Relaxed point defects in CdCa3O4 (P2/c)

Each is one defect in a periodic cell, named by the atoms that it adds and removes. Nearby atoms may have rearranged, and its site needn't be the most stable one. Unless it was free, the lattice is the bulk crystal's, which may come from another functional.

Na in place of one Ca atom (Ca23Cd8NaO32, charge +1), loosely relaxed in r2SCAN:
64
Lattice="-3.8773 6.7421 -5.5141 -3.8773 -6.7421 -5.5141 -11.6466 0 0.0108" pbc="T T T"
Ca -11.175 -0.849 -9.637
Ca -16.891 -0.727 -9.645
Cd -14.095 0.772 -9.6
Cd -8.351 0.888 -9.518
O -16.007 -2.549 -8.291
O -13.067 -0.882 -8.276
O -7.235 -0.795 -8.338
O -13.138 2.52 -8.301
O -10.203 -2.579 -8.246
O -15.958 0.787 -8.161
O -10.257 0.829 -8.244
O -7.37 2.534 -8.196
Ca -9.127 -4.262 -6.991
Ca -12.215 -2.554 -6.889
Ca -6.266 -2.503 -6.916
Cd -9.255 -0.884 -6.873
Cd -15.057 -0.846 -6.857
Ca -12.159 0.804 -6.88
Ca -6.306 0.846 -6.911
Ca -15.055 2.506 -6.888
Ca -9.256 2.506 -6.868
Ca -12.133 4.186 -6.892
Ca -6.322 4.223 -6.885
Ca -14.947 -4.179 -6.841
O -11.136 5.865 -5.556
O -8.284 -5.889 -5.517
O -13.168 -5.319 -5.462
O -11.814 -4.549 -5.465
O -5.289 -4.24 -5.51
O -8.303 -2.601 -5.524
O -14.124 -2.417 -5.524
O -11.207 -0.916 -5.509
O -5.397 -0.865 -5.513
O -8.262 0.805 -5.521
O -14.036 0.898 -5.461
O -11.203 2.524 -5.525
O -5.334 2.567 -5.538
O -8.228 4.194 -5.498
O -14.048 4.308 -5.497
O -5.315 5.944 -5.477
Ca -7.274 -0.887 -4.207
Cd -4.341 0.833 -4.185
Cd -10.214 0.85 -4.162
Ca -7.263 2.517 -4.175
Ca -7.315 -4.238 -4.138
Ca -10.243 -2.517 -4.093
Ca -4.361 -2.524 -4.124
Ca -13.121 -0.837 -4.122
Ca -13.086 2.537 -4.106
Ca -10.185 4.207 -4.144
Ca -4.339 4.257 -4.146
Na -13.215 -4.021 -3.812
O -6.353 -2.556 -2.786
O -9.254 -0.92 -2.797
O -6.239 0.837 -2.838
O -9.196 2.513 -2.803
O -12.123 -2.481 -2.704
O -3.374 -0.84 -2.74
O -12.067 0.84 -2.663
O -3.361 2.564 -2.729
Ca -8.134 0.676 -1.651
Cd -11.21 -0.924 -1.411
Cd -5.311 -0.889 -1.391
Ca -2.391 0.834 -1.368

Na in place of one Ca atom (Ca23Cd8NaO32, atomic moments summing to 0.4 μB), loosely relaxed in r2SCAN:
64
Lattice="-3.8773 6.7421 -5.5141 -3.8773 -6.7421 -5.5141 -11.6466 0 0.0108" pbc="T T T"
Ca -17.048 -0.83 -9.66
Ca -11.164 -0.804 -9.671
Cd -14.054 0.91 -9.719
Cd -8.292 0.904 -9.659
O -16.068 -2.52 -8.327
O -10.175 -2.533 -8.312
O -13.079 -0.822 -8.29
O -16.098 0.89 -8.263
O -10.216 0.862 -8.26
O -13.15 2.557 -8.258
O -7.257 -0.849 -8.22
O -7.277 2.493 -8.195
Cd -15.029 -0.62 -7.142
Ca -12.028 -2.49 -6.974
Ca -9.225 -4.227 -6.897
Ca -6.309 -2.577 -6.906
Cd -9.218 -0.828 -6.882
Ca -12.136 0.861 -6.885
Ca -6.386 0.89 -6.894
Ca -9.267 2.546 -6.877
Ca -15.082 2.576 -6.864
Ca -12.191 4.247 -6.862
Ca -6.358 4.255 -6.915
Ca -15.11 -4.141 -6.831
O -14.115 -5.871 -5.493
O -8.261 -5.872 -5.508
O -11.188 -4.17 -5.531
O -5.437 -4.241 -5.542
O -13.739 -2.726 -5.522
O -8.228 -2.502 -5.493
O -15.047 -1.975 -5.507
O -11.195 -0.819 -5.516
O -8.256 0.846 -5.493
O -14.051 0.922 -5.536
O -11.2 2.569 -5.522
O -5.383 2.559 -5.531
O -14.107 4.226 -5.493
O -8.266 4.211 -5.494
O -11.216 5.943 -5.482
O -5.372 5.903 -5.507
Ca -13.246 -0.839 -4.164
Cd -4.399 0.799 -4.157
Ca -13.121 -4.268 -4.054
Ca -7.295 -4.186 -4.122
Ca -10.252 -2.484 -4.131
Cd -10.259 0.883 -4.114
Ca -13.129 2.521 -4.125
Ca -7.305 2.521 -4.142
Ca -10.215 4.24 -4.14
Ca -4.388 4.247 -4.141
Ca -7.375 -0.819 -4.049
Na -4.522 -2.63 -3.846
O -12.19 -2.516 -2.766
O -12.184 0.861 -2.753
O -6.452 -2.512 -2.699
O -9.254 -0.819 -2.743
O -3.436 -0.789 -2.699
O -6.386 0.865 -2.736
O -9.245 2.571 -2.743
O -3.421 2.558 -2.748
Cd -11.223 -0.811 -1.385
Cd -5.381 -0.845 -1.393
Ca -2.453 0.837 -1.379
Ca -8.321 0.876 -1.351

Na in place of one Ca atom (Ca47Cd16NaO64, charge -1), relaxed in r2SCAN:
128
Lattice="11.6466 -6.7421 -0.0108 -11.6466 -6.7421 0.0108 -7.7545 0 -11.0282" pbc="T T T"
O -12.113 -9.287 -11.012
O -9.237 -7.583 -11.024
O 2.41 -7.59 -11.035
O -6.289 -2.554 -11.016
O -12.108 -2.544 -11.012
Na -5.329 -10.964 -9.652
Ca -8.208 -9.275 -9.65
Ca -2.451 -9.275 -9.652
Ca -5.329 -7.608 -9.651
Ca 0.491 -7.576 -9.657
Cd -8.237 -5.896 -9.652
Cd -2.422 -5.896 -9.65
Ca -5.33 -4.223 -9.651
Ca 0.496 -4.224 -9.655
Ca -8.239 -2.505 -9.651
Cd -8.201 -12.607 -9.646
Ca -14.066 -9.247 -9.641
Ca -11.15 -7.576 -9.644
Ca -16.976 -7.533 -9.64
Cd -14.104 -5.865 -9.645
Ca -11.155 -4.224 -9.646
O -1.432 -10.935 -8.258
O -10.198 -9.286 -8.279
O -13.069 -7.591 -8.267
O -7.259 -7.585 -8.27
O -1.422 -7.583 -8.278
O -10.197 -5.895 -8.265
O -4.378 -5.884 -8.273
O 1.441 -5.9 -8.277
O -7.265 -4.196 -8.255
O -1.44 -4.196 -8.257
O -4.37 -2.554 -8.287
O -10.192 -2.545 -8.279
O -7.256 -0.852 -8.266
O -7.315 -10.941 -8.223
O -4.341 -9.231 -8.241
O -15.986 -5.943 -8.227
Ca -6.292 -12.632 -6.927
Ca -3.409 -10.971 -6.928
Ca -12.124 -9.257 -6.888
Ca -6.292 -9.277 -6.922
Ca -0.483 -9.257 -6.896
Cd -9.211 -7.6 -6.891
Cd -3.393 -7.596 -6.897
Cd 2.436 -7.588 -6.902
Ca -12.13 -5.908 -6.888
Ca -6.301 -5.912 -6.892
Ca -0.478 -5.91 -6.9
Ca -9.214 -4.23 -6.888
Ca -3.393 -4.23 -6.897
Ca 2.427 -4.233 -6.897
Ca -6.299 -2.514 -6.892
Cd -3.391 -0.848 -6.897
O -5.342 -10.938 -5.526
O 0.484 -10.939 -5.532
O -8.238 -9.286 -5.492
O -2.405 -9.287 -5.493
O -11.174 -7.589 -5.505
O -5.355 -7.582 -5.502
O 0.474 -7.583 -5.516
O 6.293 -7.59 -5.516
O -14.046 -5.892 -5.498
O -8.232 -5.896 -5.511
O -2.407 -5.897 -5.518
O 3.416 -5.898 -5.519
O -5.339 -4.196 -5.523
O 0.472 -4.196 -5.524
O -8.237 -2.546 -5.496
O -2.412 -2.543 -5.502
Cd -4.363 -12.631 -4.144
Ca -1.452 -10.964 -4.137
Ca -4.363 -9.252 -4.14
Ca 1.458 -9.252 -4.134
Ca -10.185 -9.25 -4.129
Ca -13.099 -7.568 -4.126
Ca -7.277 -7.575 -4.131
Ca -1.452 -7.579 -4.137
Ca 4.372 -7.574 -4.143
Cd -10.189 -5.889 -4.119
Cd -4.368 -5.891 -4.134
Cd 1.462 -5.892 -4.14
Ca -7.277 -4.225 -4.128
Ca -1.452 -4.225 -4.137
Ca 4.372 -4.225 -4.146
Ca -4.366 -2.507 -4.134
O -0.505 -12.634 -2.765
O -6.314 -9.288 -2.766
O -0.499 -9.287 -2.781
O -9.198 -7.59 -2.758
O -3.378 -7.583 -2.758
O 2.45 -7.582 -2.771
O -6.32 -5.898 -2.755
O -0.498 -5.897 -2.756
O 5.327 -5.896 -2.763
O 2.434 -4.196 -2.75
O -6.313 -2.544 -2.77
O -0.492 -2.543 -2.772
O -3.377 -0.846 -2.757
O -3.388 -10.938 -2.742
O 2.437 -10.938 -2.748
O -3.376 -4.196 -2.749
Ca -8.252 -9.257 -1.372
Ca -2.422 -9.257 -1.378
Ca 3.387 -9.277 -1.351
Cd -5.339 -7.588 -1.371
Cd 0.489 -7.596 -1.376
Cd 6.308 -7.6 -1.382
Ca -2.426 -5.909 -1.374
Ca 3.397 -5.912 -1.382
Ca 9.226 -5.908 -1.386
Ca -5.332 -4.233 -1.376
Ca 0.489 -4.23 -1.377
Ca 6.309 -4.23 -1.385
Ca -2.427 -2.515 -1.375
Cd 0.486 -0.847 -1.376
Ca 0.504 -10.971 -1.346
Ca -8.259 -5.889 -1.336
O -1.473 -10.934 -0.016
O 1.436 -9.231 -0.033
O -7.294 -7.594 0.003
O 4.355 -7.585 -0.004
O -10.21 -5.942 -0.025
O -4.345 -5.9 0.004
O 1.474 -5.884 -0.001
O 7.292 -5.895 -0.009
O -7.237 -4.199 -0.04
O -1.465 -4.195 -0.017
O 4.36 -4.197 -0.018
